Relaxed structures from a DFT study of these cases:
- Cl in place of one Si atom in the top plane of the Mo/Si-terminated tetragonal MoSi2(110) surface
- Cl in place of one Si atom 2.3 Å below the Mo/Si-terminated tetragonal MoSi2(110) surface
- Cl in place of one Si atom 4.5 Å below the Mo/Si-terminated tetragonal MoSi2(110) surface

They can include metastable forms, forms that only their symmetry keeps from distorting, and reference structures, such as a clean host or a free molecule. Many lattices were held, and may come from another functional. Learned potentials proposed many of the starting structures, and made any amorphous part.

A slab (1 Cl, 18 Mo and 35 Si atoms), relaxed in rev-vdW-DF2 with the first 18 atoms held:
54
Lattice="7.8727 0 0 -3.9298 6.8142 0 0 0 24.9" pbc="T T F"
Si -0.647 1.121 5.5
Mo 1.969 1.136 5.5
Si 4.585 1.15 5.5
Mo -1.965 3.407 5.5
Si 0.651 3.421 5.5
Si 3.292 3.393 5.5
Si -3.283 5.693 5.5
Si -0.642 5.664 5.5
Mo 1.974 5.678 5.5
Mo 0 0 7.773
Si 2.616 0.014 7.773
Si -1.318 2.286 7.773
Si 1.322 2.257 7.773
Mo 3.938 2.271 7.773
Si -2.612 4.529 7.773
Mo 0.004 4.543 7.773
Si 2.62 4.557 7.773
Si 1.327 6.8 7.773
Mo 1.968 1.136 10.033
Mo -1.965 3.407 10.032
Si -3.279 5.686 10.044
Mo 1.974 5.68 10.033
Si -0.649 1.125 10.052
Si 4.586 1.147 10.052
Si 0.653 3.419 10.052
Si 3.288 3.397 10.053
Si -0.644 5.67 10.053
Si 2.619 0.005 12.333
Si -1.316 2.282 12.327
Si 1.322 2.267 12.319
Mo 3.936 2.271 12.299
Si -2.617 4.538 12.317
Mo 0.006 4.545 12.299
Si 2.626 4.549 12.333
Mo -3.925 6.805 12.299
Si 1.318 6.805 12.319
Si -0.625 1.083 14.536
Mo -1.947 3.376 14.516
Si 4.579 1.144 14.614
Mo 1.981 1.156 14.554
Si 0.659 3.423 14.614
Si 3.313 3.422 14.645
Si -0.678 5.661 14.645
Mo 1.95 5.678 14.553
Si -3.264 5.659 14.671
Si 6.603 2.2 16.651
Mo -0.005 0.007 16.758
Si 1.35 2.273 16.841
Mo 3.966 2.324 16.792
Mo -0.056 4.545 16.793
Si 1.299 6.784 16.841
Si 2.633 0.091 16.88
Si 2.545 4.58 16.88
Cl -1.982 3.452 18.507

A slab (1 Cl, 18 Mo and 35 Si atoms), relaxed in rev-vdW-DF2 with the first 18 atoms held:
54
Lattice="7.8727 0 0 -3.9298 6.8142 0 0 0 24.9" pbc="T T F"
Si -0.647 1.121 5.5
Mo 1.969 1.136 5.5
Si 4.585 1.15 5.5
Mo -1.965 3.407 5.5
Si 0.651 3.421 5.5
Si 3.292 3.393 5.5
Si -3.283 5.693 5.5
Si -0.642 5.664 5.5
Mo 1.974 5.678 5.5
Mo 0 0 7.773
Si 2.616 0.014 7.773
Si -1.318 2.286 7.773
Si 1.322 2.257 7.773
Mo 3.938 2.271 7.773
Si -2.612 4.529 7.773
Mo 0.004 4.543 7.773
Si 2.62 4.557 7.773
Si 1.327 6.8 7.773
Si -0.647 1.122 10.048
Mo 1.971 1.133 10.033
Si 3.291 3.394 10.048
Mo 5.903 3.401 10.039
Si -0.64 5.66 10.035
Mo 1.982 5.68 10.039
Si 4.591 1.145 10.051
Si 0.654 3.416 10.063
Si 4.591 5.685 10.051
Si 2.61 0.024 12.245
Si -1.309 2.277 12.32
Si 1.327 2.25 12.338
Mo 3.949 2.271 12.323
Si -2.605 4.543 12.332
Mo 0.02 4.515 12.261
Si 2.624 4.545 12.32
Si 1.311 6.802 12.332
Mo 3.938 6.805 12.324
Mo 1.973 1.128 14.584
Si 7.224 1.122 14.63
Si 4.663 1.242 14.633
Si 0.7 3.335 14.6
Mo -1.939 3.446 14.57
Si 3.292 3.395 14.63
Mo 1.926 5.676 14.571
Si 4.471 5.671 14.633
Cl -0.666 5.706 14.735
Mo -0.011 4.57 16.703
Mo 3.941 2.274 16.767
Mo 3.939 6.813 16.767
Si 1.316 2.268 16.901
Si -1.323 2.329 16.952
Si 5.251 4.515 16.958
Si 2.585 4.584 16.952
Si 1.343 6.802 16.959
Si 2.54 0.146 17.201

A slab (1 Cl, 18 Mo and 35 Si atoms), relaxed in rev-vdW-DF2 with the first 18 atoms held:
54
Lattice="7.8727 0 0 -3.9298 6.8142 0 0 0 24.9" pbc="T T F"
Si -0.647 1.121 5.5
Mo 1.969 1.136 5.5
Si 4.585 1.15 5.5
Mo -1.965 3.407 5.5
Si 0.651 3.421 5.5
Si 3.292 3.393 5.5
Si -3.283 5.693 5.5
Si -0.642 5.664 5.5
Mo 1.974 5.678 5.5
Mo 0 0 7.773
Si 2.616 0.014 7.773
Si -1.318 2.286 7.773
Si 1.322 2.257 7.773
Mo 3.938 2.271 7.773
Si -2.612 4.529 7.773
Mo 0.004 4.543 7.773
Si 2.62 4.557 7.773
Si 1.327 6.8 7.773
Mo 1.967 1.128 10.05
Si 4.575 1.167 9.971
Mo -1.957 3.405 10.05
Si 0.655 3.413 10.043
Si -3.278 5.685 10.043
Mo 1.981 5.665 10.008
Si 7.217 1.121 10.053
Si 3.291 3.393 10.054
Si -0.638 5.671 10.053
Mo 7.863 0.001 12.325
Si 1.334 2.267 12.337
Mo 3.945 2.26 12.325
Si -1.236 2.364 12.336
Si 2.67 4.472 12.332
Si 5.246 4.523 12.337
Mo 0.008 4.552 12.325
Si -1.423 6.796 12.336
Cl 5.232 0.027 12.403
Mo 1.977 1.145 14.581
Si 0.644 3.429 14.646
Mo 5.896 3.405 14.581
Si -3.286 5.702 14.646
Mo 1.954 5.712 14.56
Si -0.645 1.138 14.651
Si 3.284 3.406 14.66
Si -0.658 5.671 14.651
Si 4.561 1.192 14.768
Mo 7.865 0.007 16.769
Mo 3.916 2.31 16.829
Mo 0.002 4.552 16.769
Si 2.589 0.05 16.921
Si 1.313 2.247 16.929
Si -1.336 2.327 16.921
Si -2.598 4.531 16.929
Si 2.599 4.594 16.921
Si 1.338 6.781 16.942
